Relaxed structures from a DFT study of these cases:
- an O vacancy with added 2 H near the interface of amorphous Al2O3 on amorphous InGaZnO4
- an O vacancy near the interface of amorphous Al2O3 on amorphous InGaZnO4

They can include metastable forms and reference structures, such as a clean host or a free molecule. Learned potentials proposed many of the starting structures, and made any amorphous part.

A periodic cell (Al52Ga20H2In20O157Zn20, charge +2), relaxed in r2SCAN:
271
Lattice="11 0 0 0 11 0 0 0 25.6374" pbc="T T T"
O 7.578 9.491 0.226
O 0.283 9.927 0.249
Ga 8.304 3.755 0.316
In 2.582 3.946 0.51
Zn 6.962 0.264 0.688
Zn 3.561 0.538 0.682
O 5.705 7.193 0.656
In 9.416 9.098 1.043
Ga 5.7 5.306 1.065
O 8.983 5.321 1.11
In 3.58 7.515 1.077
O 1.399 7.73 1.141
O 5.863 3.235 1.173
In 10.96 6.149 1.165
O 3.848 5.385 1.339
O 9.088 2.651 1.607
Zn 10.988 2.9 1.642
O 3.338 9.839 1.633
O 3.105 2.192 1.663
O 0.426 0.979 1.758
Zn 1.463 9.65 1.846
O 0.939 4.47 2.179
O 5.83 0.288 2.367
O 9.639 7.553 2.523
O 8.79 10.621 2.453
Ga 5.771 2.122 2.563
O 6.395 5.556 2.859
Zn 8.456 5.822 2.953
Ga 10.363 0.315 3.083
O 4.285 7.714 3.085
Ga 2.831 2.007 3.452
Zn 8.831 2.885 3.489
O 0.388 9.736 3.501
In 4.253 9.889 3.524
O 1.031 6.707 3.702
O 7.133 2.121 3.829
O 4.582 2.696 3.891
Zn 4.962 4.702 3.929
Ga 1.326 4.872 3.969
Ga 10.724 7.982 3.958
In 7.359 10.925 4.1
Zn 2.855 7.113 4.235
In 6.03 7.326 4.244
O 2.906 0.377 4.272
O 9.381 4.53 4.27
O 1.631 3.013 4.368
O 10.101 1.47 4.501
O 6.015 9.389 4.484
O 3.195 5.192 4.567
O 7.93 6.885 4.945
O 2.918 8.802 5.14
Zn 1.559 10.147 5.052
O 8.757 10.063 5.445
Ga 5.742 2.434 5.463
O 6.163 4.258 5.523
Zn 0.091 2.969 5.619
O 10.65 8.127 5.761
O 6.595 0.9 5.927
O 0.839 4.907 5.921
In 8.269 4.993 5.938
O 5.065 6.82 6.083
In 2.792 4.038 6.359
In 9.783 0.517 6.46
In 8.636 8.239 6.519
O 4.168 2.337 6.569
Zn 0.253 6.54 6.724
O 0.843 10.721 6.777
In 3.858 8.238 6.914
Zn 2.763 0.91 6.959
O 1.514 2.502 7.133
O 9.743 2.606 7.07
Zn 5.629 5.335 7.258
O 4.142 10.353 7.254
O 9.343 6.332 7.361
In 6.344 10.805 7.62
O 1.721 7.642 7.683
O 7.46 4.346 7.774
O 7.045 8.816 7.782
Ga 0.868 9.291 7.98
O 8.422 0.419 8.101
O 3.995 4.492 8.051
In 8.092 2.54 8.539
Ga 4.385 2.662 8.52
O 10.124 9.102 8.608
O 6.058 1.853 8.662
In 0.218 3.022 8.683
O 3.295 1.14 9.04
Zn 8.444 5.554 8.971
O 4.135 8.27 9.039
O 5.994 6.085 9.11
Ga 3.84 10.198 9.125
O 1.968 9.769 9.463
O 10.92 1.177 9.613
Zn 2.282 7.318 9.586
In 6.251 8.12 9.595
O 9.595 4.027 9.723
O 5.637 10.329 9.784
In 9.369 10.891 9.894
O 1.526 3.988 10.019
Zn 1.654 0.589 10.08
Ga 9.919 7.941 10.07
Ga 4.821 5.191 10.19
O 8.275 7.089 10.214
O 0.363 6.863 10.283
O 4.434 3.37 10.375
Zn 6.051 1.187 10.521
O 8.042 1.488 10.516
O 3.367 6.284 10.796
Ga 2.734 3.119 11.123
In 0.094 5.047 11.229
O 9.728 9.381 11.258
O 2.185 1.478 11.696
In 9.073 2.556 11.917
O 5.703 5.759 11.854
Zn 7.649 6.23 11.969
O 5.734 8.486 12.034
H 2.853 5.193 12.101
Ga 4.47 7.092 12.1
H 3.287 9.832 12.132
O 5.258 1.124 12.241
O 10.903 3.333 12.327
O 8.307 4.495 12.425
Zn 4.955 10.265 12.494
O 2.821 4.327 12.572
O 10.121 0.843 12.836
Ga 0.929 1.252 13.028
Ga 9.821 9.008 13.06
O 8.309 7.782 13.152
O 0.585 8.306 13.309
O 0.306 5.563 13.378
O 3.342 7.495 13.419
Ga 2.32 9.174 13.354
Ga 6.004 1.902 13.687
O 7.851 2.108 13.748
Ga 6.727 8.445 13.788
O 5.919 3.722 13.929
Zn 4.127 4.313 13.948
O 1.541 10.776 13.963
Al 0.061 3.953 14.087
Al 7.772 4.049 14.057
O 6.279 10.203 14.096
O 1.063 2.499 14.325
Al 0.609 6.906 14.414
O 9.482 9.861 14.626
In 9.361 0.967 14.865
O 9.43 3.757 14.876
O 7.469 5.579 15.003
O 3.138 9.246 15.114
O 5.79 7.626 15.236
O 4.165 5.741 15.34
Al 3.642 7.525 15.302
O 5.358 1.43 15.401
O 1.962 6.72 15.493
O 10.251 7.188 15.501
O 3.188 3.455 15.695
Al 1.99 10.454 15.709
Al 6.207 10.906 15.724
Al 5.862 5.766 15.852
O 0.73 4.284 15.953
Al 8.707 6.449 15.99
Al 1.407 2.515 16.075
Al 2.426 5.084 16.073
Al 9.905 8.899 16.055
O 7.849 0.29 16.261
O 2.317 1.041 16.316
Al 4.653 2.748 16.442
O 8.266 8.18 16.389
O 0.493 9.669 16.392
O 10.565 1.875 16.467
Al 9.756 3.53 16.692
O 5.778 4.118 16.726
O 5.555 9.714 16.82
Al 6.598 8.225 16.971
O 8.925 5.135 17.173
O 8.064 2.796 17.258
O 3.899 7.652 17.259
O 6.636 6.397 17.399
Al 7.281 4.333 17.637
O 2.745 10.17 17.673
Al 7.901 1.142 17.817
O 2.498 5.234 17.823
Al 4.192 9.284 17.851
O 4.304 1.985 17.959
O 1.561 2.625 18.027
Al 0.998 9.589 18.114
Al 2.651 1.071 18.166
Al 2.746 6.873 18.379
O 10.326 3.516 18.484
O 6.471 0.53 18.646
O 1.386 7.943 18.565
O 10.215 9.101 18.595
Al 10.904 1.799 18.665
Al 1.168 4.318 18.68
O 6.798 8.509 18.738
O 0.908 0.237 18.821
O 9.345 0.818 18.767
O 0.125 5.749 18.893
Al 9.468 5.047 19.244
Al 7.226 6.789 19.179
O 7.489 4.739 19.341
Al 10.706 7.441 19.301
O 8.961 6.829 19.351
Al 5.125 1.516 19.502
O 4.562 9.325 19.628
Al 9.483 10.305 19.68
Al 6.388 9.965 19.817
O 3.352 0.883 19.891
O 3.484 6.726 19.965
O 0.477 1.942 20.441
O 1.904 4.254 20.358
O 5.967 6.386 20.364
O 6.01 2.799 20.467
O 7.996 10.208 20.532
Al 0.992 0.217 20.729
Al 6.166 4.62 20.811
Al 4.866 7.76 20.768
O 2.068 9.762 20.838
O 5.571 0.346 20.89
O 9.8 4.698 20.96
O 0.125 7.475 21.021
Al 3.766 10.458 20.965
Al 2.972 5.478 21.098
O 10.46 10.394 21.093
Al 1.319 3.008 21.5
O 6.221 8.782 21.461
O 4.4 4.57 21.651
Al 6.616 1.655 21.839
Al 0.078 5.786 21.845
Al 1.672 8.187 21.791
O 3.627 8.274 22.01
O 1.85 6.296 22.182
Al 7.602 9.625 22.158
O 8.281 2.345 22.262
O 7.204 4.861 22.311
Al 8.884 4.199 22.407
O 1.016 0.497 22.535
O 2.715 2.463 22.508
O 0.471 3.996 22.656
O 3.876 10.937 22.771
Al 4.16 3.374 22.936
Al 10.621 10.261 22.884
O 6.992 0.108 23.021
O 9.077 9.089 22.998
O 5.623 2.399 23.14
O 9.793 5.944 23.102
Al 2.485 0.865 23.32
O 0.784 8.883 23.284
O 5.036 6.453 23.586
Al 4.155 7.923 23.642
Al 6.59 5.772 23.713
Al 9.288 7.471 23.77
Al 5.357 10.839 23.759
Al 8.724 1.734 23.884
O 10.018 0.544 24.198
O 9.333 3.548 24.216
O 7.589 7.179 24.199
Al 0.118 3.948 24.348
O 5.37 9.132 24.257
O 4.072 3.483 24.701
O 2.839 8.062 24.774
O 2.158 0.538 24.977
Al 5.726 2.648 25.028
Al 1.055 8.409 25.02
O 6.706 4.621 25.099
O 5.21 0.817 25.248
O 7.516 1.963 25.187
O 1.014 5.165 25.225
O 10.281 7.673 25.232
Al 6.566 8.232 25.209
O 0.607 2.589 25.359
Al 0.456 0.757 25.516

A periodic cell (Al52Ga20H2In20O157Zn20, charge +2), relaxed in r2SCAN:
271
Lattice="11 0 0 0 11 0 0 0 25.6374" pbc="T T T"
O 7.571 9.485 0.231
O 0.272 9.917 0.244
Ga 8.306 3.747 0.303
In 2.584 3.955 0.505
Zn 6.943 0.257 0.679
Zn 3.544 0.545 0.678
O 5.698 7.194 0.655
In 9.408 9.088 1.046
Ga 5.702 5.31 1.062
O 8.977 5.323 1.085
In 3.579 7.518 1.091
O 1.392 7.722 1.144
O 5.848 3.241 1.166
In 10.953 6.142 1.151
O 3.849 5.385 1.355
O 9.096 2.66 1.605
Zn 0 2.901 1.634
O 3.331 9.845 1.641
O 0.422 0.974 1.746
O 3.092 2.199 1.662
Zn 1.455 9.647 1.837
O 0.936 4.484 2.186
O 5.83 0.294 2.372
O 9.635 7.542 2.534
O 8.79 10.605 2.467
Ga 5.775 2.131 2.555
O 6.406 5.58 2.857
Zn 8.452 5.81 2.928
Ga 10.362 0.32 3.076
O 4.303 7.724 3.1
Ga 2.838 2.03 3.455
Zn 8.853 2.897 3.492
O 0.386 9.738 3.497
In 4.265 9.91 3.521
O 1.05 6.728 3.731
O 7.143 2.143 3.807
O 4.589 2.719 3.884
Zn 4.963 4.731 3.918
Ga 1.335 4.889 3.976
Ga 10.722 7.985 3.964
In 7.374 10.945 4.106
O 2.925 0.408 4.289
O 9.371 4.564 4.256
Zn 2.871 7.139 4.26
In 6.048 7.35 4.273
O 1.633 3.031 4.37
O 10.101 1.473 4.49
O 6.017 9.419 4.511
O 3.205 5.212 4.593
O 7.931 6.92 5.014
Zn 1.563 10.174 5.026
O 2.944 8.849 5.136
Ga 5.758 2.477 5.446
O 6.165 4.295 5.511
O 8.731 10.082 5.503
Zn 0.122 2.968 5.642
O 10.655 8.152 5.771
O 6.648 0.969 5.922
O 0.852 4.924 5.927
In 8.292 5.011 5.949
O 5.072 6.85 6.116
In 2.797 4.078 6.393
In 9.78 0.548 6.477
O 4.177 2.381 6.571
In 8.666 8.251 6.577
Zn 0.28 6.56 6.723
O 0.85 10.76 6.75
In 3.881 8.301 6.911
Zn 2.759 0.937 6.953
O 9.753 2.625 7.04
O 1.528 2.536 7.159
Zn 5.674 5.37 7.273
O 4.232 10.406 7.279
O 9.389 6.325 7.398
O 1.743 7.701 7.617
In 6.4 10.841 7.585
O 7.44 4.392 7.772
O 7.047 8.861 7.81
Ga 0.825 9.315 7.922
O 4.036 4.508 8.112
O 8.448 0.417 8.152
In 8.092 2.539 8.513
Ga 4.4 2.635 8.505
O 6.069 1.804 8.634
O 10.129 9.066 8.642
In 0.226 3.033 8.745
O 3.294 1.139 9.042
Zn 8.524 5.501 9.01
O 4.186 8.339 9.032
O 5.949 6.1 9.183
Ga 3.893 10.256 9.151
O 1.988 9.756 9.396
O 10.925 1.128 9.552
Zn 2.244 7.59 9.558
In 6.273 8.117 9.577
O 9.445 3.813 9.656
O 1.676 3.867 9.986
Ga 4.631 5.167 10.046
O 5.594 10.35 10.048
In 9.345 10.928 10.013
Zn 1.635 0.552 10.069
Ga 9.963 7.903 10.122
O 8.285 7.071 10.213
O 4.536 3.307 10.358
O 0.475 6.924 10.371
Zn 6.065 1.372 10.564
O 8.032 1.51 10.589
O 3.234 6.348 10.661
Ga 2.865 2.995 11.181
O 9.73 9.351 11.309
In 1.071 5.256 11.514
O 2.195 1.376 11.694
In 9.194 2.813 11.735
O 5.508 5.696 11.902
Zn 7.56 6.212 11.933
H 2.914 9.404 11.937
Ga 4.339 7.106 11.951
O 5.601 8.427 12.137
O 5.234 1.209 12.283
O 10.938 3.681 12.299
Zn 5.325 10.331 12.254
O 8.139 4.495 12.408
O 2.835 4.284 12.48
O 10.126 1.041 12.731
Ga 0.934 1.292 13.031
O 8.213 7.748 13.145
Ga 9.729 8.923 13.107
Ga 2.122 9.225 13.282
Zn 4.419 4.614 13.398
H 2.607 6.418 13.397
O 3.194 7.198 13.399
O 0.489 8.26 13.444
O 0.704 5.639 13.63
Ga 6.009 1.947 13.748
O 7.848 2.152 13.793
Ga 6.661 8.393 13.864
O 1.453 10.798 13.979
O 5.926 3.756 14.07
Al 0.106 4.026 14.098
Al 7.793 4.048 14.077
O 6.35 10.185 14.076
O 1.044 2.541 14.313
O 9.469 9.892 14.612
Al 0.584 6.983 14.704
In 9.352 1.011 14.793
O 9.463 3.859 14.848
O 7.44 5.588 15.019
O 3.075 9.162 14.961
O 5.662 7.593 15.243
O 4.121 5.678 15.299
O 5.359 1.404 15.419
Al 3.658 7.5 15.408
O 1.987 6.773 15.707
O 10.159 7.211 15.664
Al 1.981 10.412 15.687
Al 6.234 10.892 15.708
O 3.105 3.388 15.825
Al 5.814 5.652 15.838
O 0.698 4.277 16.044
Al 1.427 2.509 16.069
Al 2.466 5.031 16.083
Al 8.585 6.472 16.098
Al 9.801 8.972 16.122
O 7.874 0.254 16.257
O 2.276 0.994 16.308
O 8.129 8.245 16.319
O 10.549 1.872 16.421
Al 4.609 2.725 16.432
O 0.474 9.632 16.357
Al 9.807 3.553 16.664
O 5.741 4.083 16.794
O 5.508 9.721 16.791
Al 6.491 8.201 16.97
O 8.072 2.767 17.227
O 8.9 5.107 17.203
O 3.942 7.656 17.303
O 6.651 6.384 17.357
O 2.724 10.119 17.619
Al 7.275 4.266 17.652
Al 7.908 1.12 17.797
O 2.524 5.21 17.85
O 4.296 1.919 17.947
Al 4.191 9.302 17.886
O 1.54 2.579 18.048
Al 2.634 1.05 18.149
Al 0.975 9.569 18.072
Al 2.723 6.863 18.37
O 10.317 3.495 18.485
O 10.158 9.085 18.508
O 6.481 0.506 18.647
Al 1.161 4.299 18.648
O 1.364 7.941 18.565
Al 10.898 1.783 18.666
O 6.736 8.482 18.73
O 0.895 0.195 18.814
O 9.343 0.802 18.763
O 0.114 5.735 18.868
Al 9.457 5.031 19.214
Al 7.199 6.763 19.165
O 7.462 4.726 19.343
O 8.938 6.821 19.311
Al 10.688 7.422 19.269
Al 5.117 1.492 19.488
O 4.545 9.329 19.647
Al 9.475 10.282 19.657
Al 6.38 9.952 19.818
O 3.332 0.853 19.885
O 3.456 6.732 19.967
O 1.876 4.24 20.347
O 0.461 1.906 20.444
O 5.942 6.372 20.357
O 5.988 2.786 20.459
O 7.996 10.168 20.521
Al 0.988 0.186 20.717
Al 6.145 4.607 20.804
Al 4.848 7.747 20.771
O 2.065 9.739 20.844
O 5.566 0.337 20.889
O 9.774 4.701 20.941
O 0.104 7.465 20.994
Al 3.754 10.448 20.972
Al 2.948 5.465 21.08
O 10.459 10.347 21.069
Al 1.299 2.993 21.485
O 6.208 8.769 21.463
O 4.377 4.561 21.644
Al 6.601 1.65 21.829
Al 0.056 5.776 21.821
Al 1.659 8.165 21.778
O 3.616 8.255 22.019
O 1.824 6.281 22.168
Al 7.593 9.611 22.154
O 8.267 2.337 22.253
O 7.189 4.85 22.304
Al 8.872 4.189 22.393
O 1.002 0.464 22.529
O 2.692 2.451 22.505
O 0.44 3.976 22.639
O 3.866 10.931 22.772
Al 4.141 3.362 22.927
Al 10.611 10.237 22.869
O 6.988 0.1 23.017
O 9.068 9.078 22.997
O 5.608 2.389 23.135
O 9.784 5.935 23.093
Al 2.466 0.851 23.314
O 0.769 8.854 23.278
O 5.029 6.445 23.595
Al 4.147 7.915 23.648
Al 6.584 5.765 23.706
Al 9.283 7.46 23.767
Al 5.349 10.836 23.755
Al 8.71 1.721 23.874
O 10.005 0.532 24.187
O 9.321 3.538 24.207
O 7.582 7.171 24.196
Al 0.108 3.937 24.334
O 5.363 9.13 24.256
O 4.061 3.482 24.694
O 2.835 8.06 24.785
O 2.145 0.528 24.973
Al 5.718 2.651 25.021
Al 1.048 8.399 25.016
O 6.701 4.615 25.094
O 5.2 0.815 25.247
O 7.507 1.957 25.185
O 1.009 5.152 25.215
O 10.273 7.662 25.233
Al 6.561 8.227 25.204
O 0.595 2.58 25.349
Al 0.44 0.749 25.504

A periodic cell (Al52Ga20H2In20O157Zn20, charge +2), relaxed in r2SCAN:
271
Lattice="11 0 0 0 11 0 0 0 25.6374" pbc="T T T"
O 7.584 9.477 0.233
Ga 8.305 3.74 0.323
O 0.281 9.915 0.251
In 2.581 3.937 0.501
Zn 6.956 0.252 0.662
Zn 3.56 0.532 0.665
O 5.732 7.17 0.67
In 3.594 7.497 1.043
Ga 5.704 5.286 1.088
O 8.996 5.295 1.136
O 1.403 7.714 1.139
In 9.418 9.073 1.059
O 5.868 3.214 1.191
In 10.968 6.134 1.172
O 3.85 5.374 1.33
O 3.107 2.188 1.642
O 9.075 2.629 1.62
Zn 10.975 2.884 1.633
O 3.359 9.801 1.571
O 0.43 0.968 1.756
Zn 1.485 9.639 1.831
O 0.947 4.438 2.182
O 5.844 0.261 2.351
O 8.811 10.582 2.481
Ga 5.8 2.091 2.578
O 9.646 7.529 2.554
O 6.414 5.51 2.89
Zn 8.494 5.772 2.992
O 4.334 7.679 3.046
Ga 10.382 0.294 3.088
Ga 2.836 1.988 3.424
In 4.311 9.86 3.443
Zn 8.829 2.835 3.507
O 0.409 9.714 3.489
O 1.044 6.671 3.691
O 7.144 2.055 3.862
O 4.589 2.651 3.901
Zn 4.998 4.654 3.983
Ga 1.357 4.834 3.962
Ga 10.762 7.969 3.964
Zn 2.88 7.076 4.133
In 7.397 10.875 4.124
O 2.942 0.331 4.157
In 6.08 7.287 4.226
O 9.385 4.468 4.312
O 1.653 2.971 4.393
O 6.051 9.335 4.44
O 10.115 1.434 4.513
O 3.213 5.154 4.568
O 7.954 6.82 5.008
O 2.934 8.79 5.034
Zn 1.615 10.174 4.995
Ga 5.682 2.334 5.491
O 8.787 10.043 5.508
Zn 0.041 2.984 5.608
O 6.152 4.144 5.583
O 10.713 8.106 5.78
O 6.502 0.782 5.919
O 0.862 4.88 5.894
In 8.29 4.923 6
O 5.057 6.75 6.04
In 2.771 3.952 6.345
In 9.792 0.528 6.512
O 4.085 2.202 6.605
In 8.709 8.19 6.565
Zn 0.31 6.499 6.706
O 0.902 10.711 6.74
In 3.817 8.153 6.781
O 9.662 2.631 7.025
Zn 2.598 0.888 7.119
O 1.429 2.502 7.16
Zn 5.639 5.297 7.258
O 9.446 6.251 7.39
O 4.21 10.044 7.469
O 1.836 7.65 7.628
O 7.049 8.727 7.725
In 6.392 10.734 7.651
O 7.413 4.436 7.859
Ga 0.833 9.255 7.905
O 3.984 4.401 8.051
O 8.435 0.39 8.155
In 8.041 2.532 8.531
Ga 4.385 2.571 8.537
O 6.059 1.795 8.642
O 10.116 8.984 8.557
In 0.189 2.994 8.763
Zn 8.621 5.472 9.025
O 5.641 6.235 9.023
O 3.316 1.005 9.074
Ga 3.906 10.137 9.314
O 10.939 1.024 9.427
O 1.927 9.676 9.413
Zn 2.136 7.533 9.62
In 6.334 8.115 9.569
O 9.438 3.772 9.674
O 5.818 10.32 9.767
O 1.661 3.739 10.003
Ga 4.495 5.163 9.982
O 4.123 8.369 9.981
In 9.323 10.944 10.026
Zn 1.609 0.484 10.097
Ga 9.912 7.886 10.077
O 8.22 7.051 10.177
O 4.498 3.309 10.348
O 0.366 6.843 10.327
Zn 6.102 1.173 10.574
O 8.031 1.517 10.595
O 3.025 6.158 10.658
Ga 2.877 2.945 11.232
O 9.703 9.335 11.258
In 1.102 5.198 11.485
Ga 4.291 7.367 11.629
O 2.166 1.324 11.703
In 9.146 2.835 11.768
O 5.433 5.878 11.757
Zn 7.486 6.276 11.953
H 3.2 9.831 12.181
O 5.21 1.184 12.274
O 10.922 3.653 12.296
O 5.617 8.555 12.262
O 8.13 4.568 12.39
O 2.827 4.198 12.551
O 10.101 1.024 12.71
Zn 4.961 10.346 12.661
Ga 0.902 1.297 13.041
Ga 9.727 8.961 13.073
H 2.586 6.64 13.167
O 3.169 7.418 13.167
O 8.214 7.793 13.154
Zn 4.461 4.795 13.25
Ga 2.173 9.27 13.326
O 0.512 8.323 13.378
O 0.657 5.663 13.562
Ga 5.982 2.012 13.71
O 7.832 2.203 13.757
Ga 6.653 8.471 13.861
O 5.912 3.831 13.973
O 1.439 10.821 14.018
Al 0.09 4.052 14.084
Al 7.773 4.107 14.054
O 6.31 10.256 14.176
O 0.999 2.546 14.321
Al 0.585 7.016 14.614
O 9.462 9.936 14.579
In 9.334 1.059 14.79
O 9.44 3.892 14.836
O 7.432 5.644 15.003
O 3.114 9.227 15.003
O 4.126 5.767 15.211
O 5.686 7.663 15.289
O 5.358 1.492 15.41
Al 3.684 7.567 15.43
O 1.999 6.834 15.604
O 10.168 7.259 15.583
Al 1.979 10.455 15.725
O 3.09 3.449 15.817
Al 5.806 5.733 15.814
Al 6.223 10.984 15.778
O 0.688 4.332 15.998
Al 2.454 5.094 16.022
Al 1.422 2.561 16.065
Al 8.607 6.517 16.058
Al 9.812 9.007 16.064
O 7.883 0.324 16.274
O 2.278 1.048 16.315
O 8.165 8.281 16.347
O 10.531 1.921 16.43
Al 4.595 2.799 16.423
O 0.46 9.673 16.375
Al 9.789 3.601 16.657
O 5.731 4.157 16.752
O 5.512 9.778 16.839
Al 6.516 8.255 16.98
O 8.056 2.843 17.232
O 8.91 5.173 17.184
O 3.923 7.695 17.306
O 6.65 6.422 17.367
Al 7.263 4.359 17.628
O 2.712 10.162 17.621
Al 7.921 1.196 17.812
O 2.498 5.272 17.799
O 4.301 1.985 17.942
Al 4.178 9.339 17.895
O 1.536 2.634 18.043
Al 0.958 9.61 18.095
Al 2.635 1.107 18.151
Al 2.716 6.899 18.378
O 10.317 3.548 18.476
O 6.49 0.563 18.644
Al 1.164 4.351 18.64
O 1.366 7.981 18.573
O 10.175 9.13 18.57
Al 10.901 1.835 18.67
O 6.747 8.521 18.743
O 0.897 0.246 18.82
O 9.345 0.861 18.785
O 0.118 5.781 18.885
Al 9.46 5.071 19.222
Al 7.206 6.801 19.173
O 7.466 4.769 19.335
O 8.943 6.857 19.336
Al 10.686 7.467 19.294
Al 5.125 1.542 19.482
O 4.543 9.363 19.651
Al 9.473 10.337 19.676
Al 6.381 9.994 19.819
O 3.343 0.898 19.874
O 3.467 6.751 19.959
O 1.892 4.273 20.337
O 0.467 1.948 20.448
O 5.951 6.406 20.369
O 6.002 2.821 20.463
O 7.991 10.214 20.53
Al 0.983 0.225 20.728
Al 6.156 4.639 20.808
Al 4.852 7.78 20.766
O 5.565 0.374 20.882
O 9.782 4.722 20.944
O 2.07 9.779 20.851
O 0.111 7.496 21.015
Al 3.758 10.497 20.964
Al 2.96 5.493 21.083
O 10.454 10.394 21.09
Al 1.316 3.029 21.483
O 6.205 8.804 21.466
O 4.386 4.588 21.649
Al 6.609 1.673 21.832
Al 0.064 5.8 21.827
Al 1.666 8.194 21.788
O 3.618 8.26 22.017
O 1.831 6.301 22.17
Al 7.599 9.631 22.155
O 8.279 2.352 22.256
O 7.198 4.866 22.312
Al 8.883 4.208 22.398
O 1.007 0.496 22.537
O 2.706 2.475 22.501
O 0.45 3.997 22.644
O 3.873 10.948 22.769
Al 4.156 3.385 22.931
Al 10.616 10.26 22.881
O 6.987 0.113 23.018
O 9.07 9.088 22.998
O 5.624 2.416 23.137
O 9.79 5.947 23.097
Al 2.476 0.875 23.316
O 0.773 8.878 23.285
O 5.035 6.443 23.617
Al 4.153 7.913 23.64
Al 6.59 5.762 23.726
Al 9.286 7.471 23.769
Al 5.354 10.83 23.753
Al 8.721 1.735 23.877
O 10.01 0.538 24.197
O 9.325 3.55 24.218
O 7.59 7.169 24.203
Al 0.111 3.943 24.339
O 5.365 9.125 24.267
O 4.071 3.479 24.7
O 2.829 8.044 24.761
O 2.151 0.537 24.972
Al 5.726 2.649 25.028
Al 1.048 8.397 25.017
O 6.706 4.605 25.113
O 5.21 0.816 25.237
O 7.516 1.956 25.185
O 1.011 5.153 25.225
O 10.276 7.659 25.239
Al 6.568 8.22 25.212
O 0.592 2.58 25.353
Al 0.449 0.746 25.51
